Relaxed structures: Fm-3m LiF(100) on F-43m CdSe(110)

10 cells of LiF(100) on 3 of CdSe(110), with [01-3] along [001]; the film is strained by +3.4% and −2.6% in the plane and +0.0% along its normal. The learned potential PET-MAD placed the film on the substrate, for up to three pairs of terminations. DFT then relaxed up to 6 Å on each side of the interface, with the rest of the substrate held and the rest of the film rigid, and the same atoms of each slab alone.

The interface (33 Cd, 90 F, 90 Li and 33 Se atoms), relaxed in r2SCAN+rVV10:
246
Lattice="0 6.1109 0 -12.9632 0 0 0 0 53.76" pbc="T T F"
Se -10.797 1.693 6.596
Se -6.476 1.693 6.596
Se -2.155 1.693 6.596
Cd -12.958 0.479 7.328
Cd -8.637 0.479 7.328
Cd -4.316 0.479 7.328
Cd -10.798 3.071 8.821
Cd -6.477 3.071 8.821
Cd -2.156 3.071 8.821
Se -12.96 4.598 8.991
Se -8.639 4.598 8.991
Se -4.318 4.598 8.991
Cd -12.958 0.041 11.147
Cd -8.637 0.041 11.147
Cd -4.316 0.041 11.147
Se -10.798 1.574 11.058
Se -6.477 1.574 11.058
Se -2.156 1.574 11.058
Cd -10.803 3.055 13.253
Cd -6.482 3.055 13.253
Cd -2.16 3.055 13.253
Se -8.642 4.583 13.253
Se -4.321 4.583 13.253
Se 0 4.583 13.253
Cd -8.642 0 15.414
Cd -4.321 0 15.414
Cd 0 0 15.414
Se -10.803 1.528 15.414
Se -6.482 1.528 15.414
Se -2.16 1.528 15.414
Cd -10.803 3.055 17.574
Cd -6.482 3.055 17.574
Cd -2.16 3.055 17.574
Se -8.642 4.583 17.574
Se -4.321 4.583 17.574
Se 0 4.583 17.574
Cd -8.642 0 19.735
Cd -4.321 0 19.735
Cd 0 0 19.735
Se -10.803 1.528 19.735
Se -6.482 1.528 19.735
Se -2.16 1.528 19.735
Cd -10.803 3.055 21.895
Cd -6.482 3.055 21.895
Cd -2.16 3.055 21.895
Se -8.642 4.583 21.895
Se -4.321 4.583 21.895
Se 0 4.583 21.895
Cd -8.644 0.032 24.006
Cd -4.318 0.029 24.008
Se -10.82 1.539 24.052
Se -6.48 1.547 24.061
Se -2.146 1.542 24.055
Cd -0.002 6.096 24.066
Se -8.676 4.533 26.115
Se -4.289 4.539 26.123
Cd -10.89 3.042 26.239
Cd -2.076 3.039 26.246
Cd -6.483 3.073 26.255
Se -0.001 4.669 26.305
Cd -8.651 0.409 27.76
Cd -4.302 0.4 27.787
Cd -12.959 0.304 28.312
Se -6.482 1.622 28.434
Se -10.753 1.689 28.462
Se -2.198 1.704 28.475
F -0.007 5.774 30.699
Li -10.929 0.294 31.221
F -9.026 0.852 31.235
Li -7.068 1.494 31.235
Li -9.686 2.71 31.211
Li -3.212 2.686 31.247
Li -12.288 3.906 31.226
F -10.364 4.545 31.2
F -3.865 4.549 31.204
Li -0.668 1.515 31.289
F -11.707 2.079 31.328
F -5.118 2.092 31.314
F -7.758 3.326 31.257
F -1.264 3.343 31.277
Li -5.803 3.912 31.281
Li -8.367 5.144 31.325
Li -1.976 5.129 31.264
F -6.438 5.747 31.263
Li -4.517 0.266 31.367
F -2.569 0.841 31.363
F -11.024 0.242 33.216
Li -9.038 0.879 33.219
F -7.104 1.479 33.249
F -0.614 1.453 33.247
Li -11.643 2.097 33.227
F -9.707 2.703 33.23
Li -7.757 3.304 33.225
Li -1.271 3.316 33.231
F -12.305 3.969 33.217
Li -10.355 4.533 33.201
Li -3.866 4.524 33.242
F -1.882 5.151 33.249
Li -6.457 5.76 33.244
F -4.51 0.246 33.285
Li -2.567 0.87 33.266
Li -5.155 2.097 33.252
F -3.203 2.718 33.264
F -5.803 3.929 33.258
F -8.411 5.147 33.252
Li -12.936 5.763 33.363
Li -10.977 0.262 35.232
Li -4.519 0.255 35.242
F -9.059 0.87 35.226
F -2.558 0.87 35.242
Li -7.108 1.48 35.23
Li -0.625 1.488 35.246
F -11.643 2.093 35.223
F -5.158 2.093 35.24
Li -9.696 2.707 35.222
Li -3.221 2.703 35.236
F -7.758 3.312 35.232
F -1.258 3.315 35.233
Li -12.282 3.921 35.239
Li -5.816 3.924 35.233
F -10.353 4.536 35.227
F -3.855 4.537 35.242
Li -8.406 5.146 35.227
Li -1.932 5.14 35.243
F -6.462 5.758 35.24
F -12.932 5.761 35.257
F -10.993 0.259 37.223
F -4.511 0.259 37.223
Li -9.049 0.87 37.223
Li -2.567 0.87 37.223
F -7.104 1.481 37.223
F -0.623 1.481 37.223
Li -11.641 2.092 37.223
Li -5.16 2.092 37.223
F -9.697 2.703 37.223
F -3.215 2.703 37.223
Li -7.752 3.314 37.223
Li -1.271 3.314 37.223
F -12.289 3.925 37.223
F -5.808 3.925 37.223
Li -10.345 4.536 37.223
Li -3.863 4.536 37.223
F -8.4 5.147 37.223
F -1.919 5.147 37.223
Li -12.938 5.758 37.223
Li -6.456 5.758 37.223
Li -10.993 0.259 39.206
Li -4.511 0.259 39.206
F -9.049 0.87 39.206
F -2.567 0.87 39.206
Li -7.104 1.481 39.206
Li -0.623 1.481 39.206
F -11.641 2.092 39.206
F -5.16 2.092 39.206
Li -9.697 2.703 39.206
Li -3.215 2.703 39.206
F -7.752 3.314 39.206
F -1.271 3.314 39.206
Li -12.289 3.925 39.206
Li -5.808 3.925 39.206
F -10.345 4.536 39.206
F -3.863 4.536 39.206
Li -8.4 5.147 39.206
Li -1.919 5.147 39.206
F -12.938 5.758 39.206
F -6.456 5.758 39.206
F -10.993 0.259 41.19
F -4.511 0.259 41.19
Li -9.049 0.87 41.19
Li -2.567 0.87 41.19
F -7.104 1.481 41.19
F -0.623 1.481 41.19
Li -11.641 2.092 41.19
Li -5.16 2.092 41.19
F -9.697 2.703 41.19
F -3.215 2.703 41.19
Li -7.752 3.314 41.19
Li -1.271 3.314 41.19
F -12.289 3.925 41.19
F -5.808 3.925 41.19
Li -10.345 4.536 41.19
Li -3.863 4.536 41.19
F -8.4 5.147 41.19
F -1.919 5.147 41.19
Li -12.938 5.758 41.19
Li -6.456 5.758 41.19
Li -10.993 0.259 43.173
Li -4.511 0.259 43.173
F -9.049 0.87 43.173
F -2.567 0.87 43.173
Li -7.104 1.481 43.173
Li -0.623 1.481 43.173
F -11.641 2.092 43.173
F -5.16 2.092 43.173
Li -9.697 2.703 43.173
Li -3.215 2.703 43.173
F -7.752 3.314 43.173
F -1.271 3.314 43.173
Li -12.289 3.925 43.173
Li -5.808 3.925 43.173
F -10.345 4.536 43.173
F -3.863 4.536 43.173
Li -8.4 5.147 43.173
Li -1.919 5.147 43.173
F -12.938 5.758 43.173
F -6.456 5.758 43.173
F -10.992 0.259 45.159
F -4.511 0.259 45.159
Li -9.04 0.873 45.169
Li -2.559 0.873 45.169
F -7.103 1.481 45.159
F -0.622 1.481 45.159
Li -11.633 2.095 45.169
Li -5.152 2.095 45.169
F -9.696 2.703 45.159
F -3.214 2.703 45.159
Li -7.744 3.317 45.169
Li -1.263 3.317 45.169
F -12.289 3.925 45.159
F -5.807 3.925 45.159
Li -10.337 4.539 45.169
Li -3.855 4.539 45.169
F -8.4 5.148 45.159
F -1.918 5.148 45.159
Li -12.929 5.761 45.169
Li -6.448 5.761 45.169
Li -10.991 0.258 47.101
Li -4.509 0.258 47.101
Li -7.102 1.48 47.101
Li -0.62 1.48 47.101
Li -9.694 2.702 47.101
Li -3.213 2.702 47.101
Li -12.287 3.925 47.101
Li -5.805 3.925 47.101
Li -8.398 5.147 47.101
Li -1.917 5.147 47.101
F -9.045 0.871 47.182
F -2.563 0.871 47.182
F -11.638 2.093 47.182
F -5.156 2.093 47.182
F -7.749 3.316 47.182
F -1.267 3.316 47.182
F -10.341 4.538 47.182
F -3.86 4.538 47.182
F -12.934 5.76 47.182
F -6.452 5.76 47.182

The strained slab of Fm-3m LiF(100) alone (90 F and 90 Li atoms), relaxed in r2SCAN+rVV10:
180
Lattice="0 6.1109 0 -12.9632 0 0 0 0 30.24" pbc="T T F"
Li -10.991 0.257 7.219
Li -4.51 0.256 7.217
F -9.045 0.869 7.159
F -2.564 0.869 7.158
Li -7.103 1.479 7.219
Li -0.62 1.479 7.219
F -11.636 2.091 7.159
F -5.157 2.091 7.159
Li -9.697 2.7 7.218
Li -3.213 2.701 7.218
F -7.749 3.313 7.159
F -1.267 3.313 7.159
Li -12.288 3.924 7.219
Li -5.808 3.923 7.218
F -10.341 4.536 7.159
F -3.86 4.535 7.158
Li -8.398 5.145 7.218
Li -1.918 5.145 7.219
F -12.934 5.758 7.159
F -6.453 5.757 7.159
F -10.99 0.258 9.168
F -4.509 0.258 9.168
Li -9.047 0.868 9.156
Li -2.566 0.868 9.154
F -7.102 1.48 9.168
F -0.62 1.48 9.168
Li -11.636 2.092 9.158
Li -5.158 2.09 9.155
F -9.694 2.702 9.168
F -3.213 2.702 9.167
Li -7.752 3.313 9.156
Li -1.27 3.313 9.156
F -12.286 3.925 9.168
F -5.805 3.924 9.168
Li -10.343 4.535 9.156
Li -3.864 4.535 9.156
F -8.398 5.146 9.168
F -1.916 5.147 9.167
Li -12.937 5.758 9.155
Li -6.455 5.757 9.157
Li -10.994 0.257 11.152
Li -4.513 0.256 11.152
F -9.046 0.869 11.152
F -2.565 0.869 11.152
Li -7.105 1.479 11.152
Li -0.625 1.479 11.151
F -11.639 2.091 11.151
F -5.158 2.091 11.152
Li -9.698 2.701 11.153
Li -3.216 2.701 11.152
F -7.75 3.313 11.152
F -1.268 3.314 11.152
Li -12.291 3.923 11.152
Li -5.809 3.923 11.152
F -10.343 4.536 11.152
F -3.861 4.535 11.152
Li -8.402 5.146 11.152
Li -1.918 5.146 11.152
F -12.936 5.758 11.152
F -6.454 5.758 11.152
F -10.993 0.258 13.139
F -4.511 0.258 13.139
Li -9.048 0.869 13.139
Li -2.567 0.869 13.139
F -7.104 1.48 13.139
F -0.622 1.48 13.139
Li -11.641 2.091 13.139
Li -5.159 2.091 13.139
F -9.696 2.702 13.139
F -3.215 2.702 13.139
Li -7.752 3.313 13.139
Li -1.27 3.313 13.139
F -12.289 3.924 13.139
F -5.808 3.924 13.139
Li -10.345 4.535 13.139
Li -3.863 4.535 13.139
F -8.4 5.147 13.139
F -1.919 5.147 13.139
Li -12.937 5.758 13.139
Li -6.456 5.758 13.139
Li -10.993 0.258 15.122
Li -4.511 0.258 15.122
F -9.048 0.869 15.122
F -2.567 0.869 15.122
Li -7.104 1.48 15.122
Li -0.622 1.48 15.122
F -11.641 2.091 15.122
F -5.159 2.091 15.122
Li -9.696 2.702 15.122
Li -3.215 2.702 15.122
F -7.752 3.313 15.122
F -1.27 3.313 15.122
Li -12.289 3.924 15.122
Li -5.808 3.924 15.122
F -10.345 4.535 15.122
F -3.863 4.535 15.122
Li -8.4 5.147 15.122
Li -1.919 5.147 15.122
F -12.937 5.758 15.122
F -6.456 5.758 15.122
F -10.993 0.258 17.106
F -4.511 0.258 17.106
Li -9.048 0.869 17.106
Li -2.567 0.869 17.106
F -7.104 1.48 17.106
F -0.622 1.48 17.106
Li -11.641 2.091 17.106
Li -5.159 2.091 17.106
F -9.696 2.702 17.106
F -3.215 2.702 17.106
Li -7.752 3.313 17.106
Li -1.27 3.313 17.106
F -12.289 3.924 17.106
F -5.808 3.924 17.106
Li -10.345 4.535 17.106
Li -3.863 4.535 17.106
F -8.4 5.147 17.106
F -1.919 5.147 17.106
Li -12.937 5.758 17.106
Li -6.456 5.758 17.106
Li -10.993 0.258 19.089
Li -4.511 0.258 19.089
F -9.048 0.869 19.089
F -2.567 0.869 19.089
Li -7.104 1.48 19.089
Li -0.622 1.48 19.089
F -11.641 2.091 19.089
F -5.159 2.091 19.089
Li -9.696 2.702 19.089
Li -3.215 2.702 19.089
F -7.752 3.313 19.089
F -1.27 3.313 19.089
Li -12.289 3.924 19.089
Li -5.808 3.924 19.089
F -10.345 4.535 19.089
F -3.863 4.535 19.089
Li -8.4 5.147 19.089
Li -1.919 5.147 19.089
F -12.937 5.758 19.089
F -6.456 5.758 19.089
F -10.992 0.258 21.075
F -4.51 0.258 21.075
Li -9.04 0.872 21.085
Li -2.559 0.872 21.085
F -7.103 1.48 21.075
F -0.621 1.48 21.075
Li -11.633 2.094 21.085
Li -5.151 2.094 21.085
F -9.696 2.702 21.075
F -3.214 2.702 21.075
Li -7.744 3.316 21.085
Li -1.262 3.316 21.085
F -12.288 3.925 21.075
F -5.807 3.925 21.075
Li -10.337 4.538 21.085
Li -3.855 4.538 21.085
F -8.399 5.147 21.075
F -1.918 5.147 21.075
Li -12.929 5.761 21.085
Li -6.448 5.761 21.085
Li -10.991 0.257 23.016
Li -4.509 0.257 23.016
Li -7.101 1.479 23.016
Li -0.62 1.479 23.016
Li -9.694 2.702 23.016
Li -3.213 2.702 23.016
Li -12.287 3.924 23.016
Li -5.805 3.924 23.016
Li -8.398 5.146 23.016
Li -1.916 5.146 23.016
F -9.045 0.87 23.098
F -2.563 0.87 23.098
F -11.637 2.092 23.098
F -5.156 2.092 23.098
F -7.748 3.315 23.098
F -1.267 3.315 23.098
F -10.341 4.537 23.098
F -3.859 4.537 23.098
F -12.934 5.759 23.098
F -6.452 5.759 23.098
